Relaxed structures from a DFT study of an adlayer of CH3C on Rh(211)

They can include metastable forms and reference structures, such as a clean host or a free molecule. Learned potentials proposed many of the starting structures, and made any amorphous part.

A slab (C20H30Rh72), relaxed in rev-vdW-DF2 with the first 36 atoms held:
122
Lattice="10.4379 0 0 -2.0876 10.227 0 0 0 25" pbc="T T F"
Rh 9.394 0.852 6
Rh 7.307 2.557 6
Rh 5.219 4.261 6
Rh 3.131 5.966 6
Rh 1.044 7.67 6
Rh -1.044 9.375 6
Rh 3.479 0 6.778
Rh 1.392 1.704 6.778
Rh -0.696 3.409 6.778
Rh 7.654 5.114 6.778
Rh 5.567 6.818 6.778
Rh 3.479 8.523 6.778
Rh 5.915 0.852 7.556
Rh 3.827 2.557 7.556
Rh 1.74 4.261 7.556
Rh -0.348 5.966 7.556
Rh 8.002 7.67 7.556
Rh 5.915 9.375 7.556
Rh 0 0 8.334
Rh 8.35 1.704 8.334
Rh 6.263 3.409 8.334
Rh 4.175 5.114 8.334
Rh 2.088 6.818 8.334
Rh 0 8.523 8.334
Rh 2.436 0.852 9.112
Rh 0.348 2.557 9.112
Rh 8.698 4.261 9.112
Rh 6.611 5.966 9.112
Rh 4.523 7.67 9.112
Rh 2.436 9.375 9.112
Rh 6.959 0 9.89
Rh 4.871 1.704 9.89
Rh 2.783 3.409 9.89
Rh 0.696 5.114 9.89
Rh -1.392 6.818 9.89
Rh 6.959 8.523 9.89
Rh 9.388 0.852 10.644
Rh 7.312 2.569 10.649
Rh 1.046 7.668 10.647
Rh -1.047 9.389 10.628
Rh 5.221 4.256 10.661
Rh 3.123 5.96 10.661
Rh 1.389 1.706 11.414
Rh 7.658 5.096 11.415
Rh 5.535 6.804 11.402
Rh 1.393 10.213 11.413
Rh 9.741 3.392 11.459
Rh 3.454 8.5 11.461
Rh 8.021 7.658 12.124
Rh 5.912 0.875 12.18
Rh 3.816 2.556 12.199
Rh 1.72 4.242 12.184
Rh -0.348 5.93 12.178
Rh 5.914 9.38 12.158
Rh 0.021 8.472 13.049
Rh 8.346 10.181 13.04
Rh 8.291 1.652 13.059
Rh 6.185 3.398 13.12
Rh 4.122 5.172 13.082
Rh 2.078 6.807 13.289
Rh 2.4 0.816 13.736
Rh 6.604 5.993 13.704
Rh 4.611 7.665 13.841
Rh 2.426 9.378 13.89
Rh 8.62 4.193 14.035
Rh 0.286 2.425 14.07
Rh 7.049 8.482 14.447
Rh 9.025 6.798 14.47
Rh 4.809 1.693 14.599
Rh 0.692 4.987 14.616
C 1.155 8.068 14.621
Rh 4.84 10.165 14.571
Rh 2.815 3.422 14.655
C 2.885 5.519 14.712
C 0.757 0.577 14.765
C 8.839 2.35 14.813
C 6.743 4.371 14.765
C 5.43 8.474 15.502
C 5.219 0.013 15.585
C -1.028 5.27 15.605
C 1.11 3.342 15.692
C 3.937 2.623 16.001
C 0.703 7.939 16.04
H 7.23 1.935 16.137
C 8.332 1.857 16.121
C 3.275 6.041 16.075
H 3.155 7.13 16.133
H -0.385 7.699 16.107
C 0.661 0.072 16.169
H 5.248 4.339 16.247
C 6.335 4.43 16.192
H -1.72 9.231 16.179
H 8.577 0.79 16.262
H 4.329 5.831 16.284
H 6.626 5.397 16.627
H 1.222 7.146 16.593
H 0.833 8.886 16.573
H 1.633 0.162 16.681
H -0.075 0.624 16.766
H 6.767 3.637 16.817
H 2.675 5.576 16.88
H 8.721 2.408 16.995
C 5.591 8.162 16.965
C 2.952 9.941 17.035
C 9.179 5.347 17.088
H 6.372 7.397 17.112
C 0.945 3.122 17.152
H 8.467 6.153 17.334
H 3.039 8.867 17.252
H 4.058 0.043 17.407
H 4.676 7.786 17.449
H 1.397 2.175 17.474
C 4.024 2.668 17.484
H -0.107 3.098 17.463
H 8.768 4.418 17.516
H 5.905 9.067 17.514
H 5.809 0.235 17.633
H -0.317 5.572 17.614
H 1.432 3.933 17.721
H 5.041 2.44 17.84
H 3.35 1.921 17.935
H 3.724 3.652 17.882

A slab (C20H30Rh72), relaxed in rev-vdW-DF2 with the first 36 atoms held:
122
Lattice="10.4379 0 0 -2.0876 10.227 0 0 0 25" pbc="T T F"
Rh 9.394 0.852 6
Rh 7.307 2.557 6
Rh 5.219 4.261 6
Rh 3.131 5.966 6
Rh 1.044 7.67 6
Rh -1.044 9.375 6
Rh 3.479 0 6.778
Rh 1.392 1.704 6.778
Rh -0.696 3.409 6.778
Rh 7.654 5.114 6.778
Rh 5.567 6.818 6.778
Rh 3.479 8.523 6.778
Rh 5.915 0.852 7.556
Rh 3.827 2.557 7.556
Rh 1.74 4.261 7.556
Rh -0.348 5.966 7.556
Rh 8.002 7.67 7.556
Rh 5.915 9.375 7.556
Rh 0 0 8.334
Rh 8.35 1.704 8.334
Rh 6.263 3.409 8.334
Rh 4.175 5.114 8.334
Rh 2.088 6.818 8.334
Rh 0 8.523 8.334
Rh 2.436 0.852 9.112
Rh 0.348 2.557 9.112
Rh 8.698 4.261 9.112
Rh 6.611 5.966 9.112
Rh 4.523 7.67 9.112
Rh 2.436 9.375 9.112
Rh 6.959 0 9.89
Rh 4.871 1.704 9.89
Rh 2.783 3.409 9.89
Rh 0.696 5.114 9.89
Rh -1.392 6.818 9.89
Rh 6.959 8.523 9.89
Rh 1.051 7.665 10.629
Rh -1.042 9.389 10.619
Rh 9.385 0.845 10.659
Rh 7.303 2.548 10.656
Rh 5.219 4.262 10.673
Rh 3.138 5.956 10.664
Rh 3.456 0.005 11.42
Rh 1.385 1.696 11.416
Rh 9.731 3.391 11.43
Rh 3.464 8.496 11.418
Rh 7.65 5.087 11.468
Rh 5.557 6.789 11.469
Rh 1.718 4.227 12.143
Rh -0.351 5.942 12.124
Rh 5.906 0.873 12.186
Rh 3.817 2.562 12.171
Rh 8.013 7.678 12.154
Rh 5.903 9.374 12.184
Rh 0.039 8.479 13.002
Rh 8.332 10.143 13.02
Rh 8.284 1.677 13.08
Rh 6.203 3.435 13.152
Rh 2.151 6.848 13.199
Rh 4.194 5.147 13.337
Rh 2.435 9.393 13.658
Rh 4.529 7.754 13.843
Rh 2.389 0.75 13.889
Rh 0.266 2.403 13.931
Rh 6.681 5.998 13.931
Rh 8.703 4.19 13.965
Rh 2.696 3.337 14.475
Rh 0.729 5.123 14.464
Rh -1.286 6.8 14.542
Rh 6.881 0.045 14.593
Rh 4.801 1.629 14.58
C 0.717 7.468 14.607
Rh 6.935 8.53 14.595
C 5.609 4.559 14.678
C 0.62 0.577 14.762
C 8.914 2.422 14.811
C 2.739 5.344 14.781
C 3.063 1.744 15.541
C 5.146 8.571 15.544
C -0.888 5.061 15.557
C 7.469 6.922 15.596
C 1.097 8.088 15.94
H 0.788 9.146 15.947
C 5.864 0.906 15.965
C 5.621 4.301 16.145
H 2.184 8.075 16.108
H 7.648 9.767 16.136
C -1.759 10.209 16.099
C 8.646 2.076 16.235
H 8.433 1.006 16.349
C 2.898 5.62 16.261
H -1.069 9.381 16.309
H 4.926 3.501 16.439
H 6.639 3.995 16.43
H 3.641 6.399 16.445
H 7.764 2.616 16.605
H 5.38 5.212 16.71
H 1.952 5.934 16.723
H 3.21 4.711 16.794
H 0.612 7.585 16.798
H 0.374 0.7 16.93
H 9.5 2.33 16.878
C 2.732 1.718 17
C -0.685 4.797 17.017
C 4.819 8.293 16.974
C 7.555 6.859 17.096
H 1.722 2.118 17.184
H 0.069 4.005 17.154
H 3.755 8.482 17.184
H 5.041 7.259 17.273
H 2.783 0.701 17.431
C 5.822 0.943 17.447
H 8.597 7.021 17.41
H 8.837 4.492 17.549
H -0.296 5.698 17.521
H 7.227 5.9 17.524
H 3.436 2.351 17.566
H 6.976 7.656 17.573
H 5.402 8.951 17.643
H 5.051 0.247 17.823
H 5.551 1.948 17.812
H 6.78 0.662 17.91

A slab (C24H36Rh72), relaxed in rev-vdW-DF2 with the first 36 atoms held:
132
Lattice="10.4379 0 0 -2.0876 10.227 0 0 0 25" pbc="T T F"
Rh 9.394 0.852 6
Rh 7.307 2.557 6
Rh 5.219 4.261 6
Rh 3.131 5.966 6
Rh 1.044 7.67 6
Rh -1.044 9.375 6
Rh 3.479 0 6.778
Rh 1.392 1.704 6.778
Rh -0.696 3.409 6.778
Rh 7.654 5.114 6.778
Rh 5.567 6.818 6.778
Rh 3.479 8.523 6.778
Rh 5.915 0.852 7.556
Rh 3.827 2.557 7.556
Rh 1.74 4.261 7.556
Rh -0.348 5.966 7.556
Rh 8.002 7.67 7.556
Rh 5.915 9.375 7.556
Rh 0 0 8.334
Rh 8.35 1.704 8.334
Rh 6.263 3.409 8.334
Rh 4.175 5.114 8.334
Rh 2.088 6.818 8.334
Rh 0 8.523 8.334
Rh 2.436 0.852 9.112
Rh 0.348 2.557 9.112
Rh 8.698 4.261 9.112
Rh 6.611 5.966 9.112
Rh 4.523 7.67 9.112
Rh 2.436 9.375 9.112
Rh 6.959 0 9.89
Rh 4.871 1.704 9.89
Rh 2.783 3.409 9.89
Rh 0.696 5.114 9.89
Rh -1.392 6.818 9.89
Rh 6.959 8.523 9.89
Rh 5.227 4.251 10.647
Rh 3.127 5.962 10.635
Rh -1.042 9.378 10.647
Rh 9.389 0.844 10.659
Rh 7.311 2.561 10.654
Rh 1.045 7.663 10.66
Rh 1.385 1.703 11.419
Rh 9.742 3.388 11.444
Rh 7.664 5.112 11.393
Rh 5.535 6.82 11.375
Rh 3.472 8.51 11.445
Rh 1.388 10.211 11.431
Rh 5.918 0.86 12.229
Rh 3.828 2.561 12.208
Rh 1.727 4.233 12.177
Rh -0.366 5.935 12.195
Rh 8.028 7.683 12.178
Rh 5.912 9.378 12.203
Rh 4.155 5.184 13.006
Rh 8.328 1.648 13.08
Rh 6.198 3.405 13.073
Rh 0.018 8.426 13.122
Rh 8.357 10.168 13.057
Rh 2.088 6.769 13.19
Rh 6.58 6.012 13.648
Rh 2.503 0.826 13.825
Rh 4.577 7.726 13.823
Rh 2.381 9.374 13.912
Rh 0.405 2.47 13.973
Rh 8.656 4.21 13.952
Rh 6.898 0.021 14.636
Rh 0.692 5.006 14.598
C 2.959 5.542 14.617
Rh 8.961 6.801 14.578
C 1.246 7.908 14.611
Rh 6.952 8.496 14.595
C 0.773 0.641 14.731
Rh 2.892 3.488 14.668
C 6.802 4.376 14.678
C 9.008 2.411 14.754
Rh 4.926 1.785 14.909
C 3.653 0.293 15.35
C -1.022 5.182 15.619
C 5.237 8.562 15.582
C 1.187 3.381 15.668
C 3.384 6.094 15.941
H 3.299 7.179 15.951
C 8.005 7.706 15.966
C 0.554 0.171 16.109
C 6.194 0.976 16.116
C 8.729 2.02 16.142
C 4.042 2.999 16.123
H 5.335 4.509 16.138
C 6.419 4.571 16.089
H 4.432 5.858 16.122
C 1.005 7.571 16.054
H 8.493 0.951 16.182
H 0.976 6.479 16.213
H -1.033 9.434 16.211
H 7.845 10.209 16.301
H 6.724 5.572 16.427
H 0.025 7.933 16.381
H 7.857 2.558 16.511
H 1.78 7.968 16.718
C 3.433 0.041 16.808
H 9.565 2.191 16.818
H 6.825 3.828 16.791
H 2.795 5.699 16.788
H 0.939 0.859 16.871
C 5.006 8.258 17.03
C 9.238 5.008 17.093
H 0.504 9.626 17.057
C 1.19 3.205 17.15
H 2.235 9.793 17.241
H 3.272 0.983 17.34
H 5.251 7.218 17.294
H 3.965 8.444 17.341
H 1.842 2.377 17.448
H 9.164 3.966 17.41
H 8.332 5.491 17.457
C 8.033 7.806 17.457
C 6.41 1.02 17.594
H 0.227 3.029 17.639
C 4.135 3.296 17.589
H 1.591 4.122 17.614
H -0.352 5.463 17.634
H 5.646 8.902 17.649
H 7.725 8.805 17.801
H 7.342 0.53 17.909
H 5.176 3.397 17.919
H 3.613 4.225 17.863
H 7.332 7.092 17.921
H -1.407 7.594 17.874
H 6.458 2.059 17.955
H 5.583 0.551 18.146
H 3.706 2.493 18.207

A slab (C24H36Rh72), relaxed in rev-vdW-DF2 with the first 36 atoms held:
132
Lattice="10.4379 0 0 -2.0876 10.227 0 0 0 25" pbc="T T F"
Rh 9.394 0.852 6
Rh 7.307 2.557 6
Rh 5.219 4.261 6
Rh 3.131 5.966 6
Rh 1.044 7.67 6
Rh -1.044 9.375 6
Rh 3.479 0 6.778
Rh 1.392 1.704 6.778
Rh -0.696 3.409 6.778
Rh 7.654 5.114 6.778
Rh 5.567 6.818 6.778
Rh 3.479 8.523 6.778
Rh 5.915 0.852 7.556
Rh 3.827 2.557 7.556
Rh 1.74 4.261 7.556
Rh -0.348 5.966 7.556
Rh 8.002 7.67 7.556
Rh 5.915 9.375 7.556
Rh 0 0 8.334
Rh 8.35 1.704 8.334
Rh 6.263 3.409 8.334
Rh 4.175 5.114 8.334
Rh 2.088 6.818 8.334
Rh 0 8.523 8.334
Rh 2.436 0.852 9.112
Rh 0.348 2.557 9.112
Rh 8.698 4.261 9.112
Rh 6.611 5.966 9.112
Rh 4.523 7.67 9.112
Rh 2.436 9.375 9.112
Rh 6.959 0 9.89
Rh 4.871 1.704 9.89
Rh 2.783 3.409 9.89
Rh 0.696 5.114 9.89
Rh -1.392 6.818 9.89
Rh 6.959 8.523 9.89
Rh 3.121 5.966 10.637
Rh 9.389 0.844 10.66
Rh 7.297 2.546 10.665
Rh 5.223 4.252 10.65
Rh 1.041 7.665 10.652
Rh -1.04 9.377 10.655
Rh 1.381 1.708 11.423
Rh 9.735 3.391 11.444
Rh 7.661 5.106 11.395
Rh 5.529 6.826 11.375
Rh 3.463 8.498 11.443
Rh 1.391 10.205 11.429
Rh 5.902 0.847 12.239
Rh 3.823 2.567 12.212
Rh 1.73 4.236 12.176
Rh -0.358 5.944 12.171
Rh 8.011 7.674 12.172
Rh 5.913 9.376 12.208
Rh 4.145 5.191 13.006
Rh 8.333 1.649 13.074
Rh 6.196 3.399 13.073
Rh 0.048 8.465 13.083
Rh 8.353 10.16 13.063
Rh 2.08 6.806 13.216
Rh 6.575 6.002 13.639
Rh 2.506 0.813 13.817
Rh 4.558 7.739 13.819
Rh 2.433 9.426 13.848
Rh 0.407 2.479 13.974
Rh 8.651 4.212 13.966
Rh 0.678 5.067 14.614
C 2.984 5.562 14.623
Rh 9.041 6.808 14.607
Rh 6.967 8.463 14.596
Rh 6.919 0.033 14.653
C 0.775 0.647 14.729
Rh 2.874 3.51 14.667
C 6.787 4.377 14.679
C 0.632 7.305 14.653
C 9.012 2.407 14.752
Rh 4.911 1.788 14.905
C 3.67 0.25 15.323
C 5.245 8.563 15.578
C 1.169 3.403 15.659
C 9.37 5.142 15.65
C 3.4 6.103 15.95
H 3.289 7.184 15.983
C 8.021 7.709 15.976
C 0.569 0.171 16.108
C 6.186 0.989 16.118
C 8.732 2.007 16.138
C 4.025 3.005 16.116
H 5.319 4.504 16.138
C 6.403 4.565 16.09
H 4.455 5.889 16.122
C 0.943 7.537 16.106
H 8.498 0.937 16.174
H -1.018 9.431 16.197
H 1.848 8.125 16.261
H 7.863 10.212 16.313
H 6.708 5.563 16.434
H 7.859 2.544 16.507
H 1.07 6.582 16.638
H 0.1 8.028 16.598
C 3.471 0.031 16.797
H 9.568 2.176 16.816
H 6.807 3.816 16.786
H 2.826 5.681 16.793
H 0.965 0.854 16.869
C 5.017 8.274 17.03
C 1.171 3.228 17.142
C 9.193 4.973 17.122
H 0.52 9.66 17.071
H 2.259 9.755 17.226
H 3.358 0.988 17.312
H 5.263 7.237 17.306
H 3.976 8.462 17.342
H 1.822 2.397 17.433
H 9.094 3.934 17.445
H 8.296 5.478 17.481
C 8.035 7.798 17.465
C 6.404 1.039 17.596
H 0.208 3.05 17.628
C 4.116 3.294 17.585
H 1.575 4.141 17.612
H 5.657 8.926 17.641
H -0.392 5.415 17.665
H 7.735 8.8 17.809
H 7.335 0.548 17.911
H 5.155 3.393 17.92
H 3.594 4.222 17.863
H 7.318 7.094 17.919
H -1.412 7.572 17.893
H 6.454 2.078 17.955
H 5.577 0.572 18.151
H 3.682 2.491 18.199

A slab (C24H36Rh72), relaxed in rev-vdW-DF2 with the first 36 atoms held:
132
Lattice="10.4379 0 0 -2.0876 10.227 0 0 0 25" pbc="T T F"
Rh 9.394 0.852 6
Rh 7.307 2.557 6
Rh 5.219 4.261 6
Rh 3.131 5.966 6
Rh 1.044 7.67 6
Rh -1.044 9.375 6
Rh 3.479 0 6.778
Rh 1.392 1.704 6.778
Rh -0.696 3.409 6.778
Rh 7.654 5.114 6.778
Rh 5.567 6.818 6.778
Rh 3.479 8.523 6.778
Rh 5.915 0.852 7.556
Rh 3.827 2.557 7.556
Rh 1.74 4.261 7.556
Rh -0.348 5.966 7.556
Rh 8.002 7.67 7.556
Rh 5.915 9.375 7.556
Rh 0 0 8.334
Rh 8.35 1.704 8.334
Rh 6.263 3.409 8.334
Rh 4.175 5.114 8.334
Rh 2.088 6.818 8.334
Rh 0 8.523 8.334
Rh 2.436 0.852 9.112
Rh 0.348 2.557 9.112
Rh 8.698 4.261 9.112
Rh 6.611 5.966 9.112
Rh 4.523 7.67 9.112
Rh 2.436 9.375 9.112
Rh 6.959 0 9.89
Rh 4.871 1.704 9.89
Rh 2.783 3.409 9.89
Rh 0.696 5.114 9.89
Rh -1.392 6.818 9.89
Rh 6.959 8.523 9.89
Rh 9.405 0.865 10.64
Rh 5.224 4.252 10.649
Rh -1.042 9.382 10.644
Rh 7.31 2.558 10.653
Rh 3.125 5.962 10.654
Rh 1.042 7.665 10.661
Rh 1.385 1.705 11.417
Rh 9.739 3.394 11.446
Rh 7.661 5.113 11.386
Rh 5.534 6.818 11.383
Rh 3.478 8.518 11.444
Rh 1.385 10.212 11.43
Rh 5.918 0.852 12.232
Rh 3.825 2.573 12.21
Rh 1.722 4.228 12.201
Rh -0.356 5.933 12.195
Rh 8.022 7.683 12.172
Rh 5.935 9.405 12.183
Rh 8.326 1.643 13.08
Rh 6.2 3.397 13.06
Rh 4.131 5.13 13.082
Rh 0.008 8.429 13.109
Rh 8.356 10.166 13.057
Rh 2.081 6.759 13.245
Rh 6.593 5.996 13.639
Rh 2.498 0.83 13.833
Rh 4.54 7.689 13.836
Rh 8.638 4.204 13.947
Rh 2.355 9.372 13.911
Rh 0.386 2.474 13.96
Rh 2.881 3.39 14.633
Rh 0.622 5.001 14.58
C 3.491 6.228 14.614
Rh 8.945 6.812 14.573
C 1.203 7.913 14.62
Rh 6.926 8.487 14.576
Rh 4.807 10.221 14.622
C 0.762 0.656 14.73
C 6.792 4.365 14.671
C 8.997 2.411 14.754
Rh 4.949 1.76 14.898
C 3.652 0.292 15.352
C 9.374 5.189 15.623
C 5.221 8.545 15.588
C 1.196 3.437 15.652
C 7.985 7.717 15.958
C 0.539 0.184 16.106
C 6.2 0.956 16.112
C 8.71 2.023 16.139
C 4.016 2.968 16.099
H 5.3 4.481 16.08
C 6.383 4.566 16.071
C 3.387 6.054 16.082
C 0.96 7.569 16.056
H 8.475 0.955 16.177
H 0.953 6.474 16.21
H -1.049 9.447 16.208
H 7.829 10.221 16.292
H 2.622 5.33 16.379
H 6.661 5.576 16.407
H -0.025 7.912 16.387
H 7.837 2.563 16.503
H 4.346 5.732 16.491
H 3.161 7.006 16.555
H 1.725 7.985 16.72
C 3.414 0.04 16.806
H 9.543 2.195 16.82
H 6.786 3.834 16.787
H 0.921 0.872 16.87
C 5.028 8.291 17.045
H 0.487 9.619 17.04
C 1.169 3.236 17.134
C 9.186 5.014 17.094
H 3.229 0.982 17.329
H 5.276 7.261 17.34
H 2.214 9.805 17.256
H 1.82 2.41 17.439
H 9.123 3.971 17.412
C 8.027 7.814 17.448
H 3.997 8.499 17.377
H 8.273 5.486 17.455
C 6.406 1.021 17.591
H 0.194 3.048 17.591
C 4.105 3.264 17.569
H 1.543 4.148 17.63
H -0.41 5.477 17.639
H 5.685 8.954 17.624
H 7.733 8.817 17.797
H 7.351 0.567 17.918
H 6.41 2.063 17.944
H 5.143 3.422 17.886
H 3.537 4.157 17.862
H 7.323 7.108 17.917
H -1.413 7.591 17.859
H 5.593 0.523 18.14
H 3.734 2.433 18.187

A slab (C24H36Rh72), relaxed in rev-vdW-DF2 with the first 36 atoms held:
132
Lattice="10.4379 0 0 -2.0876 10.227 0 0 0 25" pbc="T T F"
Rh 9.394 0.852 6
Rh 7.307 2.557 6
Rh 5.219 4.261 6
Rh 3.131 5.966 6
Rh 1.044 7.67 6
Rh -1.044 9.375 6
Rh 3.479 0 6.778
Rh 1.392 1.704 6.778
Rh -0.696 3.409 6.778
Rh 7.654 5.114 6.778
Rh 5.567 6.818 6.778
Rh 3.479 8.523 6.778
Rh 5.915 0.852 7.556
Rh 3.827 2.557 7.556
Rh 1.74 4.261 7.556
Rh -0.348 5.966 7.556
Rh 8.002 7.67 7.556
Rh 5.915 9.375 7.556
Rh 0 0 8.334
Rh 8.35 1.704 8.334
Rh 6.263 3.409 8.334
Rh 4.175 5.114 8.334
Rh 2.088 6.818 8.334
Rh 0 8.523 8.334
Rh 2.436 0.852 9.112
Rh 0.348 2.557 9.112
Rh 8.698 4.261 9.112
Rh 6.611 5.966 9.112
Rh 4.523 7.67 9.112
Rh 2.436 9.375 9.112
Rh 6.959 0 9.89
Rh 4.871 1.704 9.89
Rh 2.783 3.409 9.89
Rh 0.696 5.114 9.89
Rh -1.392 6.818 9.89
Rh 6.959 8.523 9.89
Rh 3.13 5.967 10.641
Rh 1.041 7.668 10.641
Rh 9.399 0.859 10.652
Rh 7.295 2.547 10.661
Rh 5.221 4.26 10.66
Rh -1.043 9.377 10.664
Rh 1.382 1.713 11.417
Rh 9.732 3.396 11.438
Rh 7.647 5.1 11.419
Rh 5.541 6.825 11.388
Rh 3.476 8.499 11.422
Rh 1.388 10.208 11.418
Rh 5.914 0.847 12.227
Rh 3.825 2.572 12.213
Rh 1.739 4.247 12.196
Rh -0.369 5.941 12.164
Rh 7.978 7.648 12.196
Rh 5.939 9.392 12.198
Rh 8.344 1.663 13.076
Rh 6.219 3.379 13.088
Rh 4.085 5.134 13.052
Rh 2.049 6.832 13.079
Rh 0.031 8.475 13.085
Rh 8.356 10.168 13.062
Rh 2.514 0.815 13.805
Rh 6.482 5.98 13.789
Rh 4.49 7.788 13.827
Rh 2.425 9.414 13.798
Rh 0.408 2.493 13.952
Rh 8.655 4.23 13.965
Rh 6.929 0.065 14.634
Rh 2.881 3.402 14.627
Rh 0.669 5.085 14.568
Rh -1.392 6.842 14.601
C 0.721 7.242 14.595
Rh 6.97 8.496 14.597
C 0.791 0.664 14.721
C 6.833 4.287 14.732
C 4.612 6.056 14.705
C 9.033 2.417 14.756
Rh 4.914 1.739 14.897
C 3.685 0.192 15.296
C 1.194 3.477 15.624
C 9.375 5.178 15.634
C 5.281 8.647 15.601
C 1.185 7.346 16.027
C 8.051 7.752 15.972
C 0.652 0.173 16.103
H 8.576 0.891 16.137
C 6.209 1.01 16.12
C 8.813 1.962 16.137
C 3.963 2.904 16.114
H 3.239 5.175 16.072
C 4.008 5.961 16.07
H 2.067 7.987 16.127
H -0.936 9.428 16.147
H 5.423 4.193 16.222
C 6.49 4.356 16.159
H 3.506 6.896 16.304
H 1.463 6.343 16.405
H 7.962 10.225 16.374
H 6.709 5.36 16.549
H 7.962 2.469 16.581
H 0.381 7.685 16.693
H 1.106 0.844 16.845
H 9.678 2.107 16.782
H 6.975 3.624 16.81
C 1.413 10.119 16.752
H 4.712 5.76 16.882
H 0.613 9.421 16.981
C 1.155 3.31 17.107
C 9.206 5.013 17.107
C 5.103 8.401 17.062
H 2.334 9.687 17.165
H 3.281 0.808 17.31
H 1.767 2.461 17.427
H 9.071 3.977 17.431
H 5.451 7.412 17.379
H 4.058 8.513 17.399
H 8.328 5.547 17.468
C 8.1 7.847 17.461
C 6.409 1.079 17.597
H 0.174 3.17 17.562
C 4.028 3.162 17.593
H 1.569 4.216 17.582
H -0.362 5.43 17.641
H 5.705 9.131 17.621
H 7.786 8.84 17.817
H 7.363 0.649 17.928
H 5.061 3.299 17.935
H 3.469 4.057 17.894
H 7.41 7.126 17.929
H -1.332 7.639 17.864
H 6.393 2.119 17.953
H 5.604 0.565 18.143
H 3.63 2.322 18.184

A slab (C26H39Rh72), relaxed in rev-vdW-DF2 with the first 36 atoms held:
137
Lattice="10.4379 0 0 -2.0876 10.227 0 0 0 25" pbc="T T F"
Rh 9.394 0.852 6
Rh 7.307 2.557 6
Rh 5.219 4.261 6
Rh 3.131 5.966 6
Rh 1.044 7.67 6
Rh -1.044 9.375 6
Rh 3.479 0 6.778
Rh 1.392 1.704 6.778
Rh -0.696 3.409 6.778
Rh 7.654 5.114 6.778
Rh 5.567 6.818 6.778
Rh 3.479 8.523 6.778
Rh 5.915 0.852 7.556
Rh 3.827 2.557 7.556
Rh 1.74 4.261 7.556
Rh -0.348 5.966 7.556
Rh 8.002 7.67 7.556
Rh 5.915 9.375 7.556
Rh 0 0 8.334
Rh 8.35 1.704 8.334
Rh 6.263 3.409 8.334
Rh 4.175 5.114 8.334
Rh 2.088 6.818 8.334
Rh 0 8.523 8.334
Rh 2.436 0.852 9.112
Rh 0.348 2.557 9.112
Rh 8.698 4.261 9.112
Rh 6.611 5.966 9.112
Rh 4.523 7.67 9.112
Rh 2.436 9.375 9.112
Rh 6.959 0 9.89
Rh 4.871 1.704 9.89
Rh 2.783 3.409 9.89
Rh 0.696 5.114 9.89
Rh -1.392 6.818 9.89
Rh 6.959 8.523 9.89
Rh 5.225 4.261 10.638
Rh 3.134 5.964 10.626
Rh 1.045 7.669 10.643
Rh -1.047 9.38 10.647
Rh 9.379 0.835 10.675
Rh 7.31 2.558 10.653
Rh 1.38 1.7 11.408
Rh 9.726 3.38 11.44
Rh 7.66 5.108 11.406
Rh 5.543 6.824 11.418
Rh 3.48 8.523 11.428
Rh 1.397 10.211 11.418
Rh 3.827 2.556 12.192
Rh 1.724 4.238 12.152
Rh -0.378 5.943 12.173
Rh 8.031 7.678 12.198
Rh 5.935 0.863 12.256
Rh 5.909 9.371 12.278
Rh 6.199 3.405 13.02
Rh 4.126 5.153 13.005
Rh 8.355 10.166 13.049
Rh 8.303 1.651 13.135
Rh 2.096 6.803 13.115
Rh 0.035 8.451 13.081
Rh 2.499 0.825 13.794
Rh 6.562 6.052 13.775
Rh 0.375 2.498 13.929
Rh 8.656 4.259 13.898
Rh 4.592 7.71 13.853
Rh 2.437 9.417 13.883
Rh 0.684 5.036 14.536
C 2.824 5.545 14.539
C 1.311 7.942 14.532
Rh 2.844 3.455 14.604
C 6.818 4.311 14.643
Rh 9.003 6.86 14.578
C 0.754 0.699 14.691
C 9 2.494 14.764
Rh 4.891 1.77 14.875
Rh 7.001 8.578 14.898
Rh 4.846 10.222 14.872
C 3.633 0.288 15.341
C 5.793 7.045 15.333
C 1.155 3.429 15.637
C -1.011 5.221 15.584
C 3.2 6.009 15.897
H 3.402 7.085 15.936
C 6.437 4.199 16.043
C 1.082 7.704 15.977
C 0.7 0.347 16.109
C 3.968 3.019 16.068
H 5.385 4.48 16.067
H 4.102 5.476 16.147
C 8.412 7.845 16.065
C 6.052 1.022 16.203
H 8.477 1.13 16.223
C 8.799 2.165 16.176
H 0.827 6.662 16.208
H 0.216 8.293 16.249
C 6.012 9.515 16.233
H -0.917 9.598 16.176
H 6.476 3.183 16.429
H 10.132 0.241 16.507
H 8.02 2.758 16.645
H 1.932 8.006 16.597
H 1.263 1.051 16.721
H 6.998 4.878 16.684
H 2.462 5.761 16.674
C 3.482 0.079 16.829
H 9.707 2.243 16.761
C 5.612 6.866 16.834
C 1.151 3.329 17.131
C 9.239 5.066 17.06
H 5.282 5.896 17.202
H 4.868 7.59 17.19
H 0.555 9.708 17.174
H 2.295 9.815 17.216
H 3.389 1.044 17.334
H 9.088 4.041 17.402
H 8.371 5.626 17.415
H 6.547 7.066 17.355
H 1.8 2.523 17.488
C 4.021 3.421 17.52
H 1.544 4.27 17.548
C 8.79 7.908 17.527
H 0.191 3.182 17.63
H -0.325 5.464 17.602
C 6.08 1.146 17.687
H 3.469 4.348 17.711
H -0.67 7.453 17.722
C 6.163 9.556 17.723
H 5.048 3.579 17.875
H -1.608 8.94 17.904
H 7.002 1.645 18.027
H 8.51 0.34 18.074
H 5.24 1.714 18.076
H 6.943 8.89 18.076
H 6.047 0.176 18.193
H 3.576 2.669 18.19
H 8.086 7.369 18.181
H 5.251 9.264 18.257
